Relaxed structures: P21/m HfS3(001) on P41212 SiO2(001)

4 cells of HfS3(001) on 3 of SiO2(001), with [010] along [110]; the film is strained by +3.1% and −2.5% in the plane and +0.6% along its normal. The learned potential PET-MAD placed the film on the substrate, for up to three pairs of terminations. DFT then relaxed up to 6 Å on each side of the interface, with the rest of the substrate held and the rest of the film rigid, and the same atoms of each slab alone.

The interface (24 Hf, 66 O, 72 S and 33 Si atoms), relaxed in r2SCAN+rVV10:
195
Lattice="4.9536 4.9536 0 -9.9073 4.9536 0 0 0 57.6" pbc="T T F"
O -1.911 1.301 6.823
O -6.865 6.255 6.823
O -1.911 6.255 6.823
Si -8.001 5.896 7.749
Si -3.047 5.896 7.749
Si 1.907 5.896 7.749
O -8.646 4.457 8.048
O -3.693 4.457 8.048
O 1.261 4.457 8.048
O -3.732 1.936 8.82
O 1.221 1.936 8.82
O -3.732 6.889 8.82
Si -3.45 3.454 9.295
Si 1.504 3.454 9.295
Si -3.45 8.407 9.295
O -6.868 3.633 9.768
O -1.915 3.633 9.768
O 3.039 3.633 9.768
O -4.394 3.786 10.556
O 0.56 3.786 10.556
O -4.394 8.74 10.556
Si -5.921 3.989 11.023
Si -0.968 3.989 11.023
Si 3.986 3.989 11.023
O -6.139 5.525 11.466
O -1.185 5.525 11.466
O 3.769 5.525 11.466
O -1.302 3.046 12.288
O -6.256 7.999 12.288
O -1.302 7.999 12.288
Si -1.513 1.512 12.737
Si -6.466 6.466 12.737
Si -1.513 6.466 12.737
O -7.999 6.256 13.187
O -3.046 6.256 13.187
O 1.908 6.256 13.187
O -0.569 1.174 14.001
O -5.523 6.128 14.001
O -0.569 6.128 14.001
Si 0.964 0.964 14.451
Si -3.989 5.918 14.451
Si 0.964 5.918 14.451
O -8.733 4.385 14.901
O -3.779 4.385 14.901
O 1.174 4.385 14.901
O -3.651 1.908 15.715
O 1.302 1.908 15.715
O -3.651 6.862 15.715
Si -3.441 3.441 16.165
Si 1.512 3.441 16.165
Si -3.441 8.395 16.165
O -6.862 3.651 16.615
O -1.908 3.651 16.615
O 3.046 3.651 16.615
O -4.385 3.779 17.429
O 0.569 3.779 17.429
O -4.385 8.733 17.429
Si -5.918 3.989 17.879
Si -0.964 3.989 17.879
Si 3.989 3.989 17.879
O -6.128 5.523 18.329
O -1.174 5.523 18.329
O 3.779 5.523 18.329
O -1.302 3.046 19.143
O -6.256 7.999 19.143
O -1.302 7.999 19.143
Si -1.513 1.512 19.593
Si -6.466 6.466 19.593
Si -1.513 6.466 19.593
O -3.076 6.288 19.929
O -7.992 6.196 20.031
O 1.919 6.245 20.119
O -0.568 1.186 20.85
O -0.6 6.125 20.868
O -5.496 6.154 20.87
Si -3.931 5.942 21.243
Si -8.955 5.883 21.288
Si 0.927 5.96 21.371
O -3.626 4.411 21.657
O -3.874 9.305 21.765
O 1.088 4.443 21.898
O 1.33 1.89 22.513
O -3.438 6.867 22.478
O -3.785 2.008 22.613
Si -3.475 3.54 23.011
Si -3.417 8.391 23.012
Si 1.418 3.397 23.069
O -6.95 3.939 23.546
O 2.936 3.635 23.55
O -1.996 3.643 23.657
O -4.453 4.146 24.128
O -4.455 8.433 24.261
O 0.44 3.483 24.356
O -6.023 6.267 24.42
Si -5.926 7.865 24.502
Si -1 2.74 24.563
Si -5.913 4.633 24.583
O -1.187 1.233 24.748
O -6.122 4.193 26.115
S 3.489 3.576 26.568
S -7.738 5.084 26.742
S -0.072 7.245 26.742
S -1.375 3.489 26.841
S -2.816 5.005 26.992
S 1.313 5.721 27.177
S 0.564 1.508 27.333
S -4.96 7.177 27.259
Hf -3.319 2.937 28.505
Hf -0.795 5.474 28.521
Hf -7.139 6.732 28.55
Hf -4.544 9.302 28.586
S 1.012 3.639 29.45
S -5.205 4.841 29.394
S -2.679 7.362 29.392
S -1.489 1.135 29.454
S -2.08 4.231 30.379
S 0.378 6.733 30.408
S -5.824 7.991 30.405
S -8.25 5.474 30.452
Hf -0.232 2.385 31.285
Hf -6.425 3.624 31.285
Hf 2.244 4.862 31.285
Hf -3.948 6.101 31.285
S -0.738 0.411 32.862
S -2.203 1.892 32.862
S 1.739 2.887 32.862
S -4.453 4.126 32.862
S 0.274 4.369 32.862
S -5.918 5.608 32.862
S -1.977 6.603 32.862
S -3.441 8.084 32.862
S -2.221 4.361 35.944
S -8.413 5.599 35.944
S 0.256 6.837 35.944
S -5.937 8.076 35.944
S 0.029 2.127 35.959
S -6.163 3.366 35.959
S 2.506 4.604 35.959
S -3.686 5.842 35.959
Hf 2.003 2.621 37.529
Hf -4.189 3.86 37.529
Hf 4.48 5.098 37.529
Hf -1.712 6.336 37.529
S -2.329 2.005 38.388
S 0.148 4.482 38.388
S -6.044 5.72 38.388
S -3.567 8.197 38.388
S 0.765 1.383 39.398
S 3.242 3.86 39.398
S -2.95 5.099 39.398
S -0.473 7.575 39.398
Hf -1.092 3.245 40.257
Hf -7.284 4.483 40.257
Hf 1.385 5.721 40.257
Hf -4.807 6.96 40.257
S -1.597 1.27 41.834
S -3.062 2.752 41.834
S 0.879 3.747 41.834
S -5.313 4.985 41.834
S -0.586 5.229 41.834
S -6.778 6.467 41.834
S -2.836 7.462 41.834
S -4.301 8.944 41.834
S 0.635 1.505 44.916
S -0.83 2.986 44.931
S 3.112 3.981 44.916
S -7.022 4.225 44.931
S -3.081 5.22 44.916
S 1.647 5.463 44.931
S -4.545 6.702 44.931
S -0.604 7.697 44.916
Hf -1.333 1.004 46.501
Hf 1.144 3.48 46.501
Hf -5.048 4.719 46.501
Hf -2.571 7.196 46.501
S -3.19 2.86 47.351
S -0.713 5.337 47.351
S -6.905 6.575 47.351
S -4.428 9.052 47.351
S -0.093 2.241 48.362
S -6.285 3.479 48.362
S 2.384 4.717 48.362
S -3.808 5.956 48.362
Hf -1.953 4.101 49.215
Hf -8.146 5.34 49.215
Hf 0.523 6.578 49.215
Hf -5.669 7.816 49.215
S -2.457 2.128 50.796
S 2.262 2.363 50.791
S -3.93 3.602 50.791
S 0.02 4.605 50.796
S 4.739 4.84 50.791
S -6.172 5.844 50.796
S -1.453 6.078 50.791
S -3.695 8.321 50.796

The strained slab of P21/m HfS3(001) alone (24 Hf and 72 S atoms), relaxed in r2SCAN+rVV10:
96
Lattice="4.9536 4.9536 0 -9.9073 4.9536 0 0 0 38.4" pbc="T T F"
S 0.903 1.281 7.302
S -1.34 3.525 7.296
S 3.38 3.759 7.302
S -7.532 4.763 7.296
S -2.812 4.997 7.302
S 1.137 6.002 7.296
S -5.055 7.24 7.296
S -0.335 7.474 7.303
Hf -3.313 3.02 8.879
Hf -0.836 5.497 8.879
Hf -7.028 6.735 8.878
Hf -4.551 9.212 8.878
S -1.453 1.16 9.732
S 1.024 3.637 9.732
S -5.168 4.876 9.732
S -2.691 7.352 9.732
S -2.072 4.257 10.741
S -8.264 5.495 10.741
S 0.405 6.734 10.742
S -5.787 7.972 10.741
Hf -0.216 2.399 11.593
Hf -6.408 3.637 11.593
Hf 2.261 4.876 11.593
Hf -3.931 6.114 11.593
S -0.722 0.424 13.17
S -2.187 1.906 13.17
S 1.755 2.901 13.17
S -4.437 4.139 13.17
S 0.29 4.383 13.17
S -5.902 5.621 13.17
S -1.96 6.616 13.17
S -3.425 8.098 13.17
S 0.045 2.141 16.267
S -6.147 3.379 16.267
S -2.205 4.374 16.252
S 2.522 4.618 16.267
S -8.397 5.613 16.252
S -3.67 5.856 16.267
S 0.272 6.851 16.252
S -5.92 8.089 16.252
Hf 2.02 2.635 17.837
Hf -4.172 3.873 17.837
Hf 4.497 5.112 17.837
Hf -1.696 6.35 17.837
S -2.312 2.018 18.696
S 0.165 4.495 18.696
S -6.027 5.734 18.696
S -3.551 8.21 18.696
S 0.782 1.397 19.705
S 3.259 3.874 19.705
S -2.934 5.112 19.705
S -0.457 7.589 19.705
Hf -1.075 3.258 20.565
Hf -7.268 4.497 20.565
Hf 1.401 5.735 20.565
Hf -4.791 6.973 20.565
S -1.581 1.283 22.142
S -3.046 2.765 22.142
S 0.896 3.76 22.142
S -5.296 4.999 22.142
S -0.569 5.242 22.142
S -6.761 6.481 22.142
S -2.82 7.476 22.142
S -4.284 8.957 22.142
S 0.651 1.518 25.224
S -0.814 3 25.239
S 3.128 3.995 25.224
S -7.006 4.239 25.239
S -3.064 5.233 25.224
S 1.663 5.477 25.239
S -4.529 6.715 25.239
S -0.587 7.71 25.224
Hf -1.316 1.017 26.809
Hf 1.16 3.494 26.809
Hf -5.032 4.732 26.809
Hf -2.555 7.209 26.809
S -3.173 2.874 27.659
S -0.696 5.35 27.659
S -6.888 6.589 27.659
S -4.412 9.066 27.659
S -0.077 2.254 28.669
S -6.269 3.493 28.669
S 2.4 4.731 28.669
S -3.792 5.969 28.669
Hf -1.937 4.115 29.523
Hf -8.129 5.353 29.523
Hf 0.54 6.592 29.523
Hf -5.652 7.83 29.523
S -2.441 2.142 31.104
S 2.279 2.377 31.099
S -3.913 3.615 31.099
S 0.036 4.619 31.104
S 4.756 4.854 31.099
S -6.156 5.857 31.104
S -1.436 6.092 31.099
S -3.679 8.334 31.104

The interface (24 Hf, 66 O, 72 S and 33 Si atoms), relaxed in r2SCAN+rVV10:
195
Lattice="4.9536 4.9536 0 -9.9073 4.9536 0 0 0 57.6" pbc="T T F"
O -0.788 1.311 7.029
O -5.742 6.264 7.029
O -0.788 6.264 7.029
Si 0.475 0.944 7.774
Si -4.478 5.897 7.774
Si 0.475 5.897 7.774
O -8.805 4.433 7.941
O -3.851 4.433 7.941
O 1.103 4.433 7.941
O -3.611 1.916 8.709
O 1.343 1.916 8.709
O -3.611 6.87 8.709
Si -3.424 3.457 9.159
Si 1.529 3.457 9.159
Si -3.424 8.41 9.159
O -6.844 3.669 9.596
O -1.89 3.669 9.596
O 3.064 3.669 9.596
O -4.367 3.775 10.438
O 0.586 3.775 10.438
O -4.367 8.728 10.438
Si -5.907 3.99 10.872
Si -0.953 3.99 10.872
Si -5.907 8.944 10.872
O -6.117 5.529 11.31
O -1.163 5.53 11.31
O 3.791 5.529 11.31
O -1.302 3.046 12.13
O -6.256 7.999 12.13
O -1.302 7.999 12.13
Si -1.513 1.512 12.579
Si -6.466 6.466 12.579
Si -1.513 6.466 12.579
O -7.999 6.256 13.029
O -3.046 6.256 13.029
O 1.908 6.256 13.029
O -0.569 1.174 13.843
O -5.523 6.128 13.843
O -0.569 6.128 13.843
Si 0.964 0.964 14.293
Si -3.989 5.918 14.293
Si 0.964 5.918 14.293
O -8.733 4.385 14.743
O -3.779 4.385 14.743
O 1.174 4.385 14.743
O -3.651 1.908 15.557
O 1.302 1.908 15.557
O -3.651 6.862 15.557
Si -3.441 3.441 16.007
Si 1.512 3.441 16.007
Si -3.441 8.395 16.007
O -6.862 3.651 16.457
O -1.908 3.651 16.457
O 3.046 3.651 16.457
O -4.385 3.779 17.271
O 0.569 3.779 17.271
O -4.385 8.733 17.271
Si -5.918 3.989 17.721
Si -0.964 3.989 17.721
Si 3.989 3.989 17.721
O -6.128 5.523 18.171
O -1.174 5.523 18.171
O 3.779 5.523 18.171
O -1.302 3.046 18.985
O -6.256 7.999 18.985
O -1.302 7.999 18.985
Si -1.513 1.512 19.435
Si -6.466 6.466 19.435
Si -1.513 6.466 19.435
O -8.001 6.246 19.886
O -3.054 6.25 19.855
O 1.899 6.287 19.878
O -0.579 1.147 20.694
O -5.523 6.148 20.706
O -0.576 6.098 20.701
Si -8.95 5.903 21.149
Si -3.984 5.924 21.131
Si 0.97 5.931 21.144
O -8.735 4.371 21.606
O -3.807 4.378 21.566
O 1.227 4.397 21.587
O -3.697 1.922 22.419
O 1.27 1.912 22.4
O -3.577 6.849 22.384
Si 1.534 3.426 22.85
Si -3.488 3.454 22.853
Si -3.402 8.375 22.864
O -1.932 3.642 23.274
O -6.837 3.688 23.326
O 3.05 3.529 23.356
Si -0.908 4.606 24.015
O -4.398 3.902 24.113
O 0.529 3.896 24.05
O -4.371 8.689 24.116
Si 4.061 4.372 24.286
Si -5.892 4.491 24.352
O -1.134 0.906 24.542
O -1.185 6.03 24.464
O -6.164 5.931 24.794
S -6.179 8.411 26.536
S -6.207 3.552 26.589
S -2.355 4.53 26.831
S -8.581 5.837 26.771
S -3.773 6.048 26.763
S -0.144 2.344 26.859
S 0.144 7.002 26.885
S 2.266 4.867 26.976
Hf -0.618 0.367 28.364
Hf 1.84 2.791 28.377
Hf -4.336 4.089 28.353
Hf -1.869 6.527 28.368
S -2.477 2.22 29.235
S -0.008 4.688 29.236
S -6.189 5.932 29.189
S -3.713 8.402 29.189
S 0.612 1.59 30.248
S -5.59 2.855 30.22
S 3.113 4.048 30.23
S -3.091 5.305 30.233
Hf -1.239 3.451 31.083
Hf -7.431 4.689 31.083
Hf 1.238 5.928 31.083
Hf -4.954 7.166 31.083
S -1.745 1.476 32.66
S -3.21 2.958 32.66
S 0.732 3.953 32.66
S -5.46 5.191 32.66
S -0.733 5.435 32.66
S -6.925 6.673 32.66
S -2.983 7.668 32.66
S -4.448 9.15 32.66
S 0.488 1.711 35.742
S -5.705 2.949 35.742
S 2.964 4.188 35.742
S -3.228 5.426 35.742
S -0.978 3.193 35.757
S -7.17 4.431 35.757
S 1.499 5.67 35.757
S -4.693 6.908 35.757
Hf -1.48 1.21 37.327
Hf 0.997 3.687 37.327
Hf -5.195 4.925 37.327
Hf -2.718 7.402 37.327
S -3.335 3.07 38.185
S -0.858 5.547 38.185
S -7.05 6.786 38.185
S -4.573 9.262 38.185
S -0.241 2.449 39.195
S -6.433 3.687 39.195
S 2.236 4.926 39.195
S -3.956 6.164 39.195
Hf -2.098 4.31 40.055
Hf -8.29 5.549 40.055
Hf 0.379 6.787 40.055
Hf -5.814 8.025 40.055
S -2.604 2.335 41.632
S 2.123 2.579 41.631
S -4.069 3.817 41.631
S -0.127 4.812 41.632
S 4.6 5.056 41.631
S -6.319 6.051 41.632
S -1.592 6.294 41.631
S -3.842 8.527 41.632
S -0.372 2.57 44.714
S -6.564 3.809 44.714
S -1.837 4.052 44.729
S 2.105 5.047 44.714
S -8.029 5.29 44.729
S -4.087 6.285 44.714
S 0.64 6.529 44.729
S -5.552 7.767 44.729
Hf -2.339 2.069 46.299
Hf 0.138 4.546 46.299
Hf -6.054 5.784 46.299
Hf -3.578 8.261 46.299
S 1.996 2.687 47.149
S -4.196 3.926 47.149
S 4.473 5.164 47.149
S -1.719 6.402 47.149
S -1.1 3.306 48.159
S -7.292 4.545 48.159
S 1.377 5.783 48.159
S -4.815 7.021 48.159
Hf 0.755 1.451 49.013
Hf 3.232 3.928 49.013
Hf -2.96 5.167 49.013
Hf -0.483 7.644 49.013
S -1.221 0.952 50.589
S -3.464 3.194 50.594
S 1.256 3.429 50.589
S -4.936 4.667 50.589
S -0.987 5.671 50.594
S -7.179 6.909 50.594
S -2.459 7.144 50.589
S -4.702 9.386 50.594
